Relaxed structures from a DFT study of gaseous AsOCl3; name: trichlorooxoarsenic

They can include metastable forms and fragments. An ion may have rearranged or come apart. Learned potentials proposed many of the starting structures.

The neutral form of AsOCl3 (1 As, 3 Cl and 1 O atoms, singlet), relaxed in ωB97X-D3(BJ):
5
pbc="F F F"
As -0.034 -0.161 -0.159
O -0.27 -1.287 -1.266
Cl -1.77 0.853 0.489
Cl 0.827 -0.83 1.651
Cl 1.246 1.425 -0.715

The cation of AsOCl3 (1 As, 3 Cl and 1 O atoms, charge +1, doublet), relaxed in ωB97X-D3(BJ):
5
pbc="F F F"
As 0.019 -0.017 -0.013
O -0.326 -1.219 -1.22
Cl -1.846 0.745 0.37
Cl 0.855 -0.903 1.637
Cl 1.299 1.394 -0.774

The anion of AsOCl3 (1 As, 3 Cl and 1 O atoms, charge -1, doublet), relaxed in ωB97X-D3(BJ):
5
pbc="F F F"
As -0.071 0.021 -0.18
O -0.226 -1.153 -1.278
Cl -2.237 0.583 0.618
Cl 0.807 -0.878 1.683
Cl 1.727 1.426 -0.843
